Relaxed crystal structures

Ti8H7 (Fm-3m), relaxed in r2SCAN:
{"group": "Fm-3m", "cell": {"a": 8.334}, "sites": [["Ti", "8c", 0.25, 0.25, 0.25], ["Ti", "24e", 0.2478, 0, 0], ["H", "4b", 0.5, 0.5, 0.5], ["H", "24d", 0, 0.25, 0.25]]}

Ti8H9 (Fm-3m), relaxed in r2SCAN:
{"group": "Fm-3m", "cell": {"a": 8.626}, "sites": [["Ti", "8c", 0.25, 0.25, 0.25], ["Ti", "24e", 0.261, 0, 0], ["H", "4b", 0.5, 0.5, 0.5], ["H", "32f", 0.1251, 0.1251, 0.1251]]}

ZrTi3H4 (Fm-3m), relaxed in r2SCAN:
{"group": "Fm-3m", "cell": {"a": 8.822}, "sites": [["Zr", "4a", 0, 0, 0], ["Zr", "4b", 0.5, 0.5, 0.5], ["Ti", "24d", 0, 0.25, 0.25], ["H", "32f", 0.1322, 0.1322, 0.1322]]}

Mg2ReH6 (Fm-3m), relaxed in r2SCAN:
{"group": "Fm-3m", "cell": {"a": 6.759}, "sites": [["Re", "4a", 0, 0, 0], ["Mg", "8c", 0.25, 0.25, 0.25], ["H", "24e", 0.2562, 0, 0]]}

Li2Ti6H7 (Fm-3m), relaxed in r2SCAN:
{"group": "Fm-3m", "cell": {"a": 8.202}, "sites": [["Li", "8c", 0.25, 0.25, 0.25], ["Ti", "24e", 0.2509, 0, 0], ["H", "4b", 0.5, 0.5, 0.5], ["H", "24d", 0, 0.25, 0.25]]}
